Relaxed structures: amorphous SiO2/HfO2 with an oxide layer of 75% Gd and 25% Ta

Each slab has the added oxide between SiO2 below and HfO2 above. Learned potentials melted, quenched and relaxed it. DFT then relaxed only its middle, for up to 12 steps.

A slab (Gd6Hf24O110Si24Ta2), relaxed in r2SCAN:
166
Lattice="10.5 0 0 0 10.5 0 0 0 29" pbc="T T F"
O 0.84 8.941 5.119
O 9.098 7.178 5.361
O 5.346 7.885 5.438
O 3.725 9.862 5.382
O 8.989 4.465 5.623
O 6.382 10.398 5.572
O 1.665 0.791 5.685
O 8.192 1.866 5.778
O 2.261 3.598 5.85
O 4.191 5.452 5.814
O 6.791 5.821 5.838
Si 2.143 9.735 5.823
Si 9.937 8.491 5.898
Si 5.168 9.394 6.005
O 8.937 9.77 5.987
Si 8.383 5.905 6.108
Si 5.375 6.476 6.236
Si 7.77 0.373 6.286
Si 1.586 2.216 6.448
Si 9.028 3.075 6.475
Si 2.922 4.879 6.642
O 0.037 2.566 6.654
O 1.899 6.135 6.881
O 2.336 8.826 7.184
O 10.449 7.977 7.352
O 5.347 9.317 7.634
O 8.534 5.994 7.733
Si 1.474 7.513 7.66
O 2.355 1.893 7.834
O 5.153 6.781 7.833
O 7.542 0.557 7.882
O 8.458 3.424 7.973
O 3.437 4.273 8.073
Si 5.214 8.133 8.749
Si 8.52 4.809 8.843
Si 2.932 2.97 8.887
O 1.439 6.789 9.157
Si 7.395 0.79 9.457
O 1.694 3.871 9.593
O 9.92 5.029 9.612
O 6.509 7.9 9.79
O 3.975 8.282 9.792
O 3.66 2.057 9.942
Si 0.996 5.34 9.881
O 5.857 0.707 9.984
O 7.361 4.778 9.951
O 7.959 2.186 10.1
O 8.342 10.178 10.123
Si 7.208 3.427 10.84
Si 4.91 1.711 10.891
O 5.649 3.16 10.996
Si 6.737 7.948 11.408
Si 3.924 8.333 11.43
O 1.187 5.66 11.454
Si 8.608 10.074 11.72
O 5.463 8.903 11.91
O 8.14 8.527 11.976
O 2.819 9.266 12.031
O 10.105 0.09 12.074
O 3.947 6.857 12.148
O 7.924 3.51 12.272
O 6.546 6.597 12.335
O 4.563 1.218 12.356
O 2.652 3.646 12.478
O 7.724 0.612 12.621
O 0.014 3.585 12.562
Si 1.338 4.537 12.63
Hf 9.37 2.043 12.916
Si 5.083 6.457 13.255
Gd 1.496 10.196 13.423
O 5.258 4.895 13.624
Gd 7.491 4.877 13.939
Gd 5.492 10.361 13.935
O 0.319 1.391 14.144
Gd 3.875 3.036 14.083
O 1.36 5.368 14.065
O 5.186 7.423 14.543
O 3.228 0.754 14.595
O 8.744 2.788 14.727
O 5.732 1.893 14.785
O 9.791 8.611 15.271
O 1.984 3.15 15.429
O 7.282 10.412 15.395
O 1.685 9.567 15.566
O 8.31 5.939 15.685
Hf 7.295 1.891 15.934
Hf 0.181 2.362 15.855
Ta 1.769 5.111 15.945
O 6.682 3.992 15.952
O 3.664 4.979 16.016
Si 0.633 8.476 16.208
O 4.703 9.654 16.191
O 1.355 7.041 16.264
Ta 3.245 0.211 16.484
O 10.459 4.236 16.464
Hf 8.523 9.475 16.598
O 9.301 0.987 16.668
Si 7.65 5.024 16.797
Gd 5.098 7.42 16.955
O 3.683 1.778 17.498
O 7.1 8.404 17.499
O 10.44 9.102 17.581
Gd 4.867 3.884 17.72
O 1.022 1.921 17.776
O 6.582 2.031 17.799
O 6.603 5.767 17.819
O 8.402 4.117 17.919
O 2.434 9.763 17.946
O 1.664 4.972 17.99
O 4.137 6.009 18.469
Hf 10.358 0.459 18.612
Hf 10.414 4.028 18.608
O 8.417 10.259 18.739
O 4.861 8.683 18.945
O 9.461 2.197 19.321
Hf 6.79 9.06 19.41
O 9.626 5.597 19.497
Hf 7.504 1.928 19.562
Hf 2.684 1.961 19.573
O 3.786 3.61 19.591
Hf 2.691 5.485 19.642
Hf 7.702 5.495 19.669
Hf 3.082 9.16 19.722
O 1.999 7.352 20.036
O 1.151 0.32 20.106
O 3.764 0.468 20.078
O 1.264 3.713 20.144
O 6.735 3.761 20.085
O 6.45 0.367 20.208
O 6.836 7.226 20.172
O 2.565 2.033 21.793
O 7.814 2.044 21.785
O 2.567 5.539 21.791
O 7.817 5.53 21.784
O 2.563 9.036 21.792
O 7.811 9.032 21.784
O 0.04 2.038 21.979
O 5.287 2.038 21.979
O 0.042 5.538 21.984
O 5.29 5.536 21.977
O 0.037 9.037 21.978
O 5.286 9.038 21.98
Hf 1.157 0.287 22.275
Hf 6.403 0.287 22.267
Hf 1.159 3.787 22.275
Hf 6.41 3.787 22.27
Hf 1.159 7.288 22.277
Hf 6.406 7.287 22.267
Hf 3.825 2.035 23.375
Hf 9.072 2.037 23.368
Hf 3.827 5.535 23.373
Hf 9.072 5.534 23.37
Hf 3.821 9.035 23.375
Hf 9.07 9.035 23.368
O 2.53 0.285 23.747
O 7.78 0.288 23.733
O 2.536 3.788 23.745
O 7.783 3.789 23.745
O 2.533 7.288 23.748
O 7.781 7.284 23.736
O 4.973 0.287 23.799
O 10.22 0.286 23.797
O 4.978 3.786 23.797
O 10.224 3.785 23.799
O 4.976 7.285 23.796
O 10.222 7.288 23.8

A slab (Gd6Hf24O110Si24Ta2), relaxed in r2SCAN:
166
Lattice="10.5 0 0 0 10.5 0 0 0 30" pbc="T T F"
O 9.739 0.756 5.488
O 1.187 9.284 5.617
O 9.006 8.667 5.816
O 8.738 3.546 5.915
O 8.251 6.157 5.899
Si 10.173 9.781 6.074
O 3.973 8.956 6.217
O 6.047 0.08 6.333
O 2.245 6.961 6.274
Si 9.345 2.083 6.398
O 5.645 2.652 6.424
O 3.972 4.904 6.424
O 6.487 8.022 6.486
Si 2.411 8.58 6.489
Si 8.047 7.609 6.613
Si 8.325 4.835 6.836
O 3.032 2.526 6.942
Si 5.438 9.182 6.892
Si 6.451 1.424 7.136
O 0.265 2.458 7.064
Si 4.377 3.445 7.056
Si 2.793 5.747 7.203
O 8.058 1.578 7.259
Si 1.647 2.975 7.697
O 1.712 4.614 7.675
O 6.914 4.845 7.683
O 10.213 9.863 7.695
O 9.506 5.06 7.949
O 2.159 9.079 8.025
O 8.411 7.379 8.222
O 3.34 6.514 8.515
O 5.422 9.258 8.535
O 4.755 3.789 8.616
O 0.404 7.352 8.618
Si 0.667 8.96 8.639
O 5.941 1.275 8.669
Si 9.608 6.411 8.847
O 1.731 2.239 9.126
Si 6.05 4.673 9.064
Si 5.935 10.395 9.595
O 5.318 5.883 9.952
Si 3.633 5.979 10.009
O 7.035 3.979 10.13
O 0.446 9.584 10.106
O 7.266 9.766 10.21
O 2.853 4.575 10.339
O 9.214 6.31 10.38
Si 2.224 3.065 10.487
O 4.861 0.204 10.783
Gd 7.735 7.787 10.943
O 3.124 7.113 11.024
O 0.773 3.201 11.197
O 3.281 2.217 11.358
O 8.641 2.529 11.572
Si 7.216 3.368 11.642
Si 0.25 9.672 11.698
Si 4.638 1.422 11.817
O 5.929 2.386 11.853
Si 10.171 2.384 12.049
O 0.16 0.762 12.229
O 9.363 8.961 12.151
O 1.553 8.944 12.348
Si 2.423 7.541 12.438
O 7.234 4.502 12.779
O 1.563 6.356 13.057
O 7.452 7.467 13.144
O 4.311 0.849 13.301
O 3.754 7.929 13.323
O 10.396 2.961 13.533
O 7.217 10.48 13.554
Ta 8.214 9.099 13.929
Gd 0.697 4.951 14.432
Gd 7.225 5.724 14.55
Gd 0.403 1.104 14.789
O 9.858 9.66 14.807
Si 4.034 0.816 14.879
Si 4.071 8.043 14.88
O 2.575 1.461 15.228
O 5.44 7.299 15.329
O 9.441 6.045 15.389
O 3.985 9.677 15.376
O 7.85 3.704 15.697
O 2.771 7.551 15.76
O 7.773 8.68 15.789
O 5.064 1.534 15.861
O 2.375 4.875 15.853
O 0.289 3.113 15.994
O 9.134 1.147 16.493
O 1.014 10.166 16.573
Ta 9.04 3.027 16.888
Hf 9.438 9.639 16.92
O 7.462 6.301 17.036
Si 9.118 6.258 17
Gd 2.179 2.989 17.097
Hf 2.572 9.181 17.132
Hf 6.438 7.997 17.285
Hf 3.058 6.069 17.351
Gd 5.575 2.567 17.614
O 9.709 7.662 17.582
O 4.39 7.834 17.646
O 4.362 4.453 17.694
O 9.604 4.871 17.76
O 7.604 9.677 17.999
O 7.663 2.921 18.268
O 1.909 7.708 18.261
O 1.876 4.78 18.404
O 0.198 2.523 18.663
O 3.528 10.019 18.709
O 3.628 2.333 18.911
O 10.449 10.023 18.872
O 6.252 7.969 19.271
O 5.974 1.152 19.546
O 3.771 6.188 19.565
Hf 0.211 4.481 19.667
Hf 3.984 8.122 19.743
Hf 3.7 4.26 19.819
O 10.367 6.316 19.88
Hf 0.269 8.174 19.896
Hf 7.196 9.72 19.942
Hf 0.057 1.127 20.083
Hf 7.343 2.568 20.226
Hf 3.833 0.787 20.27
O 8.514 0.939 20.306
O 5.53 3.698 20.523
O 1.932 0.901 20.588
O 9.021 3.689 20.589
O 2.095 8.678 20.625
O 8.926 8.861 20.613
O 1.912 3.907 20.68
O 5.181 9.57 20.698
O 0.189 2.397 22.234
O 3.714 2.398 22.236
O 7.202 2.396 22.239
O 0.204 7.648 22.232
O 3.724 7.65 22.229
O 7.214 7.647 22.234
O 0.206 4.923 22.432
O 3.712 4.925 22.433
O 7.208 4.926 22.438
O 0.205 10.176 22.425
O 3.709 10.177 22.423
O 7.208 10.177 22.431
Hf 1.957 3.817 22.716
Hf 5.46 3.812 22.725
Hf 8.954 3.811 22.722
Hf 1.958 9.067 22.709
Hf 5.46 9.062 22.713
Hf 8.956 9.062 22.715
Hf 0.201 1.149 23.817
Hf 3.706 1.148 23.817
Hf 7.204 1.149 23.824
Hf 0.21 6.401 23.818
Hf 3.715 6.403 23.817
Hf 7.212 6.403 23.824
O 1.955 0.008 24.235
O 5.452 0.002 24.24
O 8.957 0.003 24.242
O 1.948 2.447 24.184
O 5.454 2.445 24.202
O 8.947 2.446 24.2
O 1.961 5.261 24.241
O 5.459 5.257 24.249
O 8.963 5.255 24.246
O 1.965 7.701 24.181
O 5.465 7.699 24.192
O 8.961 7.698 24.195

A slab (Gd6Hf24O110Si24Ta2), relaxed in r2SCAN:
166
Lattice="10.5 0 0 0 10.5 0 0 0 29" pbc="T T F"
O 0.157 7.94 5.221
O 8.508 2.124 5.254
O 2.84 7.321 5.304
O 8 7.351 5.265
O 0.565 1.267 5.409
O 2.162 9.77 5.418
O 5.884 2.443 5.494
O 5.411 6.386 5.469
O 3.276 1.653 5.625
O 7.429 4.682 5.622
O 9.048 9.944 5.62
Si 1.643 8.293 5.801
Si 9.534 1 5.887
Si 7.337 3.072 5.928
Si 6.974 6.236 5.941
Si 9.2 8.319 5.871
Si 1.981 0.748 6.034
Si 3.934 6.487 6.163
Si 4.66 1.943 6.443
O 3.195 5.057 6.388
O 4.979 0.571 7.259
O 1.437 8.235 7.398
O 9.583 1.3 7.49
O 7.467 2.858 7.535
O 4.41 3.12 7.532
O 7.012 6.582 7.542
O 9.196 7.953 7.474
O 4.149 7.168 7.605
O 1.915 0.639 7.679
Si 3.121 4.091 7.676
O 1.792 3.168 7.808
O 7.395 0.229 8.105
Si 8.22 1.629 8.294
Si 5.835 0.018 8.512
Si 8.152 7.243 8.502
Si 1.863 1.843 8.771
O 9.008 5.893 8.898
O 5.479 9.013 8.911
Si 4.504 7.721 9.045
Si 1.545 8.034 9.027
O 3.328 4.851 9.078
O 1.051 6.51 9.326
O 3.066 8.228 9.589
O 5.707 1.06 9.768
O 0.598 1.708 9.776
O 8.582 2.205 9.761
O 3.035 1.722 9.864
Si 10.247 5.763 9.91
O 5.173 6.489 9.858
O 7.818 7.898 9.933
O 0.7 9.033 10.047
O 10.438 4.192 10.173
Si 4.414 5.084 10.26
O 5.207 3.659 10.449
Si 9.999 2.644 10.494
Si 5.41 2.117 10.942
O 9.766 6.575 11.276
Si 8.123 6.993 11.302
O 7.315 5.631 11.404
Si 2.693 1.535 11.472
O 3.653 5.46 11.606
Si 0.954 9.253 11.659
O 1.952 0.11 11.873
O 4.27 1.437 11.933
O 6.592 2.201 12.068
O 9.73 2.55 12.058
O 2.034 2.722 12.242
O 1.776 8.127 12.424
Gd 8.066 3.956 12.483
O 7.931 7.909 12.59
O 10.095 9.46 12.6
Si 3.781 5.658 13.194
O 7.342 10.492 13.342
O 4.469 7.158 13.517
O 9.61 4.913 13.7
O 4.76 4.504 13.797
O 2.302 5.413 13.792
Ta 6.338 1.442 13.932
Gd 0.6 6.794 13.884
Ta 8.639 9.157 13.883
Gd 1.12 3.223 14.148
Gd 2.733 10.017 14.153
O 7.035 3.217 14.469
O 4.777 0.773 14.616
Si 5.139 7.67 14.936
O 6.684 8.327 15.031
O 1.292 8.706 14.99
O 9.271 7.745 15.109
O 1.993 1.302 15.266
O 9.773 2.603 15.278
O 9.335 10.327 15.3
Hf 5.73 4.57 15.522
O 4.266 8.952 15.472
O 7.429 5.619 15.589
O 6.997 0.954 15.733
Hf 9.138 4.508 15.656
O 0.593 5.024 15.719
O 4.978 6.383 15.894
Hf 5.587 10.191 16.508
Hf 8.776 1.48 16.645
Hf 0.234 9.192 16.58
Hf 7.789 7.295 16.812
O 4.948 3.621 17.019
O 8.387 3.388 17.307
O 9.293 5.803 17.29
Gd 2.314 1.453 17.42
O 0.795 7.46 17.444
O 2.101 3.742 17.477
O 6.115 8.538 17.511
O 8.927 8.755 17.553
O 1.961 9.715 17.638
O 10.214 0.58 17.739
O 4.5 0.763 17.677
Hf 0.836 5.372 17.732
O 7.539 0.727 18.256
Hf 3.766 4.574 18.377
O 4.981 6.023 18.68
O 2.391 6.152 18.732
O 7.434 6.507 18.685
Hf 8.48 4.759 18.975
Hf 1.97 8.199 18.984
O 10.419 4.397 19.241
Hf 8.913 9.96 19.173
Hf 5.693 7.658 19.293
Gd 5.748 1.776 19.371
O 3.872 8.585 19.628
O 3.941 3.148 19.666
O 7.177 3.472 19.718
O 0.214 8.965 19.694
O 7.303 8.963 19.785
O 2.02 5.11 21.324
O 5.517 5.117 21.322
O 9.018 5.111 21.319
O 2.021 10.359 21.323
O 5.518 10.366 21.32
O 9.015 10.362 21.32
O 2.018 2.582 21.516
O 5.517 2.589 21.514
O 9.019 2.584 21.516
O 2.018 7.831 21.517
O 5.518 7.839 21.52
O 9.018 7.834 21.511
Hf 0.269 3.698 21.805
Hf 3.767 3.702 21.805
Hf 7.268 3.703 21.802
Hf 0.269 8.948 21.802
Hf 3.766 8.951 21.807
Hf 7.269 8.953 21.803
Hf 2.017 1.112 22.907
Hf 5.517 1.116 22.904
Hf 9.016 1.113 22.905
Hf 2.017 6.362 22.909
Hf 5.517 6.365 22.908
Hf 9.017 6.364 22.903
O 0.268 2.26 23.334
O 3.767 2.261 23.331
O 7.266 2.263 23.329
O 0.268 5.068 23.276
O 3.769 5.07 23.28
O 7.268 5.071 23.276
O 0.265 7.511 23.331
O 3.765 7.511 23.335
O 7.271 7.513 23.33
O 0.266 10.318 23.274
O 3.769 10.32 23.28
O 7.268 10.321 23.278

A slab (Gd6Hf24O110Si24Ta2), relaxed in r2SCAN:
166
Lattice="10.5 0 0 0 10.5 0 0 0 30" pbc="T T F"
O 2.934 7.616 5.321
O 2.021 5.082 5.475
O 2.283 10.496 5.689
O 10.009 3.853 5.84
O 4.697 5.555 5.88
Si 3.159 6.142 6.005
O 1.854 2.555 6.095
O 7.084 4.106 6.096
Si 2.674 8.983 6.203
Si 1.091 3.98 6.273
O 6.705 0.15 6.454
Si 2.622 1.268 6.673
O 4.266 1.364 6.661
Si 8.585 3.684 6.687
O 9.384 10.019 6.65
Si 6.032 5.204 6.769
O 4.204 9.258 6.781
O 8.49 2.088 7.03
O 6.965 6.523 7.023
O 1.292 8.655 7.035
Si 5.177 0.056 7.06
Si 8.154 0.487 7.181
O 9.471 7.399 7.253
Si 10.236 8.835 7.446
O 2.877 6.383 7.592
O 1.141 4.42 7.84
O 8.774 4.814 7.867
Si 8.352 6.4 7.886
O 2.164 1.002 8.233
O 5.543 4.683 8.243
O 5.476 10.496 8.623
Si 2.068 5.465 8.656
O 8.065 0.122 8.759
O 10.206 9.215 9.027
O 4.142 2.599 9.172
Si 4.635 4.119 9.45
O 8.064 6.787 9.38
Si 2.924 1.585 9.61
O 3.21 4.873 9.624
O 1.154 6.421 9.594
Si 8.963 9.87 9.891
Si 5.239 10.442 10.215
O 3.699 0.419 10.422
O 1.938 2.321 10.661
O 5.49 4.373 10.772
O 9.066 0.701 10.911
O 6.34 0.946 10.903
Si 8.353 7.061 10.919
O 8.287 8.742 10.901
O 5.31 8.974 10.934
O 7.787 3.197 11.147
Si 0.831 6.315 11.184
Si 7.712 1.598 11.468
O 0.909 4.741 11.515
O 9.839 6.83 11.46
Si 6.798 4.408 11.726
O 7.449 5.926 11.672
O 0.988 9.736 11.691
O 1.816 7.208 12.126
Ta 1.816 3.283 12.349
Si 5.048 8.718 12.544
Si 1.92 8.785 12.557
O 3.482 9.124 12.81
O 3.575 3.383 12.862
Gd 10.101 0.285 13.047
O 7.974 1.359 13.042
O 5.232 7.183 13.103
O 6.345 3.959 13.201
O 0.922 1.973 13.315
O 6.117 9.562 13.356
O 1.41 4.603 14.026
O 1.233 9.112 14.089
O 4.624 1.234 14.443
Hf 4.947 3.201 14.425
Si 5.731 6.697 14.581
Gd 6.841 0.442 14.733
O 7.293 6.272 14.701
O 4.653 5.481 14.983
O 9.083 10.378 15.031
Ta 2.617 5.176 15.247
O 2.327 7.146 15.395
O 10.123 7.386 15.389
Si 1.039 8.133 15.424
O 3.301 3.358 15.591
O 5.714 7.926 15.698
Gd 2.956 0.777 15.798
O 6.145 2.532 16.051
Hf 8.375 6.891 16.231
O 0.87 1.459 16.397
O 1.037 9.235 16.666
Hf 9.904 0.135 16.761
O 1.728 5.025 16.877
O 3.804 9.525 17.028
O 6.249 0.12 17.119
Gd 0.018 3.495 17.064
O 9.153 5.295 17.113
O 8.835 1.82 17.259
O 8.548 8.813 17.348
Si 5.76 1.688 17.387
Hf 5.514 8.646 17.507
O 4.116 1.674 17.67
O 6.969 6.442 17.686
Gd 2.417 8.887 18.622
O 6.451 2.286 18.729
O 4.227 7.374 18.661
Gd 2.837 5.494 18.778
O 9.664 0.212 18.931
O 1.508 3.384 18.869
O 1.233 7.035 18.906
Hf 8.069 5.433 18.965
O 9.306 3.645 19.118
Hf 8.299 1.796 19.22
O 1.898 0.388 19.312
O 6.585 8.322 19.339
Hf 8.47 8.972 19.333
Hf 3.092 2.113 19.377
O 9.016 7.045 19.588
O 4.141 3.911 19.679
O 4.791 9.865 20.096
O 7.54 0.132 20.391
O 6.94 4.856 20.538
O 10.387 8.929 20.509
Hf 0.387 3.725 20.603
Hf 5.029 7.836 20.565
Hf 0.363 0.355 20.702
Hf 0.369 6.965 20.673
O 1.81 5.33 20.756
O 2.917 8.278 20.924
O 4.243 1.842 21.028
O 9.565 1.991 20.995
O 1.648 2.092 20.981
O 9.716 5.3 21.162
Hf 5.319 3.939 21.349
Hf 5.584 0.373 21.609
O 4.553 5.985 21.674
O 6.604 2.35 21.883
O 7.071 7.31 22.1
O 5.048 8.69 22.395
O 1.521 10.498 22.394
O 1.156 3.854 22.519
O 1.375 7.114 22.534
O 9.532 10.473 22.517
Hf 2.733 1.862 22.656
Hf 8.338 1.719 22.808
O 3.781 3.68 22.808
Hf 2.675 5.474 22.833
Hf 8.371 5.542 22.773
O 9.418 7.332 22.771
Hf 2.964 8.898 22.842
O 9.027 3.637 23.012
O 3.959 0.322 23.08
O 7.031 0.135 23.176
Hf 8.034 8.841 23.179
O 6.462 5.054 23.553
Hf 5.589 6.918 23.632
O 3.594 7.065 23.894
Hf 0.34 0.071 24.106
Hf 0.164 3.686 24.213
Hf 0.278 7.224 24.232
O 1.552 1.903 24.319
O 9.548 1.721 24.5
O 1.544 5.329 24.542
O 1.633 8.95 24.472
O 9.568 5.512 24.553
O 6.864 8.045 24.584
O 9.606 8.982 24.657

A slab (Gd6Hf24O110Si24Ta2), relaxed in r2SCAN:
166
Lattice="10.5 0 0 0 10.5 0 0 0 30" pbc="T T F"
O 0.076 7.246 5.42
O 2.615 6.814 5.596
O 7.717 6.801 5.949
O 3.907 4.44 6
O 5.443 2.107 6.087
O 6.523 4.466 6.138
O 1.752 9.341 6.062
O 3.986 0.092 6.246
O 5.176 6.732 6.238
Si 1.427 7.761 6.171
Si 9.23 7.217 6.349
Si 3.738 6.014 6.428
O 6.92 10.473 6.432
O 9.103 8.836 6.535
Si 5.208 3.607 6.563
Si 6.545 5.991 6.705
Si 5.449 0.635 6.766
Si 2.524 10.424 6.994
O 1.488 1.186 7.219
Si 8.323 10.082 7.203
O 9.348 0.839 7.405
O 10.342 3.313 7.434
O 9.539 5.99 7.393
O 1.266 7.563 7.788
Si 0.108 1.765 7.914
O 3.376 6.123 8.013
O 5.057 3.62 8.18
Si 10.142 4.735 8.214
O 5.37 0.556 8.385
O 6.45 5.825 8.356
O 2.964 9.984 8.512
O 7.96 9.428 8.629
O 1.083 5.178 8.824
Si 2.001 6.512 8.784
Si 5.653 4.68 9.243
Si 4.172 0.146 9.391
O 0.397 1.688 9.524
O 9.356 4.436 9.604
O 10.145 8.376 9.582
Si 8.782 9.187 9.979
O 6.864 4.084 10.123
O 4.404 4.935 10.235
O 2.014 7.296 10.221
O 4.01 1.457 10.352
O 4.5 9.443 10.446
O 9.211 0.107 10.628
Si 0.878 8.405 10.662
Si 0.218 0.711 10.842
O 1.319 9.966 10.759
Si 9.6 4.53 11.22
O 8.118 8.337 11.186
Gd 2.776 4.287 11.597
Si 6.881 3.946 11.717
O 0.594 4.274 11.672
O 9.043 5.968 11.728
Si 4.634 1.735 11.829
O 5.855 2.73 11.984
O 8.47 3.545 12.029
Si 4.576 9.172 12.034
O 0.17 7.981 12.064
Si 9.114 7.483 12.187
O 5.303 7.746 12.238
O 0.303 1.345 12.298
O 5.372 0.315 12.4
O 6.376 5.261 12.509
O 3.396 2.26 12.698
O 3.691 5.662 12.845
Si 5.163 6.255 12.989
O 3.44 9.389 13.127
O 8.661 7.76 13.709
Gd 9.443 1.811 13.944
Si 6.113 0.496 14.002
O 6.688 9.461 13.95
O 7.218 1.602 14.072
Gd 2.67 0.948 14.506
O 5.384 6.587 14.568
Si 8.094 8.947 14.626
O 9.06 10.237 14.939
O 0.867 2.094 14.975
O 4.894 0.463 15.052
Gd 4.308 8.499 15.222
O 2.422 9.584 15.701
O 4.995 3.782 15.855
O 3.12 6.601 15.922
O 7.675 8.578 16.131
O 10.461 6.744 16.198
Ta 5.106 5.561 16.375
O 1.478 4.399 16.572
O 6.902 5.607 16.616
O 9.489 1.829 16.824
O 2.622 1.489 16.933
Hf 0.962 2.586 16.936
Ta 1.564 6.299 16.937
O 5.112 7.657 17.103
Hf 8.404 10.315 17.1
Gd 8.598 6.779 17.466
Hf 2.178 9.953 17.599
O 7.242 1.405 17.828
Gd 5.283 2.649 17.771
O 1.506 8.135 18.02
O 9.442 8.928 17.951
O 9.45 4.742 18.094
O 4.408 4.861 18.146
O 0.54 0.219 18.548
Hf 8.692 2.865 18.454
O 3.914 9.856 18.523
O 7.013 9.599 18.564
O 6.929 3.787 18.717
O 1.79 5.722 18.799
Hf 5.451 8.222 18.947
O 0.291 2.877 19.021
O 6.946 6.85 19.256
Hf 0.032 8.649 19.612
O 9.934 6.805 19.661
O 5.393 1.497 19.853
Hf 0.173 4.947 19.856
O 4.11 7.162 19.91
O 8.818 1.544 20.014
Hf 3.536 5.344 19.983
Hf 7.14 0.364 20.097
O 2.364 1.682 20.131
Hf 7.041 5.137 20.168
Hf 3.805 0.399 20.273
Hf 0.475 1.163 20.297
O 8.837 4.251 20.63
O 9.003 9.537 20.635
O 1.659 9.643 20.608
O 1.904 4.318 20.742
O 5.271 4.42 20.684
O 5.472 9.537 20.682
O 0.137 0.266 22.291
O 3.628 0.266 22.291
O 7.134 0.261 22.288
O 0.14 5.513 22.272
O 3.623 5.514 22.273
O 7.134 5.508 22.27
O 0.136 2.984 22.484
O 3.635 2.985 22.484
O 7.135 2.979 22.474
O 0.138 8.238 22.474
O 3.634 8.238 22.474
O 7.136 8.234 22.467
Hf 1.885 4.101 22.762
Hf 5.386 4.096 22.758
Hf 8.885 4.095 22.758
Hf 1.885 9.357 22.771
Hf 5.386 9.351 22.766
Hf 8.887 9.351 22.767
Hf 0.135 1.514 23.878
Hf 3.635 1.515 23.877
Hf 7.135 1.512 23.874
Hf 0.137 6.761 23.858
Hf 3.634 6.763 23.859
Hf 7.136 6.76 23.853
O 5.386 0.216 24.244
O 8.885 0.214 24.246
O 1.884 5.469 24.237
O 5.384 5.467 24.224
O 8.887 5.464 24.226
O 1.884 0.219 24.253
O 1.885 2.663 24.297
O 5.388 2.661 24.296
O 8.882 2.659 24.295
O 1.886 7.911 24.29
O 5.387 7.907 24.285
O 8.884 7.904 24.284
